Relaxed point defects in BeZr6Cl12 (R-3)

Each is one defect in a periodic cell, named by the atoms that it adds and removes. Nearby atoms may have rearranged, and its site needn't be the most stable one. Unless it was free, the lattice is the bulk crystal's, which may come from another functional.

One Cl vacancy (Be4Cl47Zr24, net moment 1 μB), relaxed in r2SCAN+rVV10:
75
Lattice="6.5732 -11.385 0 -13.1463 0 0 26.2926 -15.1801 -11.7838" pbc="T T T"
Cl 29.321 -25.644 -11.779
Cl 25.757 -24.799 -11.751
Cl 18.761 -23.042 -11.762
Cl 28.313 -22.212 -11.757
Cl 24.797 -21.295 -11.754
Cl 27.268 -18.694 -11.756
Cl 22.247 -23.944 -11.721
Zr 12.67 -16.993 -10.417
Zr 14.927 -14.674 -10.421
Zr 11.824 -13.867 -10.424
Zr 27.636 -24.093 -10.206
Zr 24.477 -23.266 -10.202
Zr 26.766 -20.949 -10.202
Cl 10.12 -12.303 -8.851
Cl 22.754 -21.851 -8.818
Cl 19.197 -21.014 -8.809
Cl 15.707 -20.169 -8.82
Cl 12.177 -19.251 -8.849
Cl 21.739 -18.411 -8.811
Cl 18.22 -17.507 -8.811
Cl 14.621 -16.605 -8.84
Cl 11.155 -15.705 -8.841
Cl 20.68 -14.905 -8.825
Cl 17.106 -13.954 -8.835
Be 19.721 -11.387 -8.839
Zr 6.093 -13.206 -7.475
Zr 8.388 -10.889 -7.473
Zr 5.235 -10.065 -7.472
Zr 21.061 -20.29 -7.257
Zr 17.906 -19.479 -7.258
Zr 20.187 -17.154 -7.257
Cl 16.185 -18.063 -5.875
Cl 12.621 -17.217 -5.863
Cl 9.13 -16.373 -5.877
Cl 5.593 -15.458 -5.91
Cl 15.158 -14.62 -5.875
Cl 11.66 -13.715 -5.88
Cl 8.062 -12.86 -5.923
Cl 4.555 -11.941 -5.915
Cl 14.114 -11.114 -5.891
Cl 10.585 -10.194 -5.908
Cl 7.102 -9.362 -5.919
Cl 3.532 -8.505 -5.908
Be 13.144 -7.59 -5.891
Zr -0.472 -9.413 -4.529
Zr 1.811 -7.088 -4.526
Zr -1.344 -6.273 -4.525
Zr 14.486 -16.5 -4.311
Zr 11.334 -15.684 -4.314
Zr 13.616 -13.361 -4.313
Cl -0.977 -11.663 -2.97
Cl 1.494 -9.063 -2.976
Cl -2.02 -8.153 -2.972
Cl 4.013 -6.397 -2.961
Cl 0.523 -5.561 -2.972
Cl -3.041 -4.709 -2.963
Cl 9.611 -14.267 -2.942
Cl 6.042 -13.413 -2.921
Cl 2.555 -12.578 -2.937
Cl 8.591 -10.818 -2.915
Cl 5.072 -9.908 -2.915
Cl 7.548 -7.31 -2.923
Be 6.57 -3.795 -2.945
Zr -7.046 -5.615 -1.578
Zr -4.763 -3.29 -1.582
Zr -7.921 -2.475 -1.584
Zr 7.913 -12.706 -1.37
Zr 4.75 -11.886 -1.368
Zr 7.038 -9.563 -1.36
Be 6.566 -11.393 -0.014
Cl -5.08 -5.257 -0.024
Cl -8.597 -4.354 -0.028
Cl -2.569 -2.595 -0.007
Cl -6.054 -1.762 -0.031
Cl -9.606 -0.922 -0.038
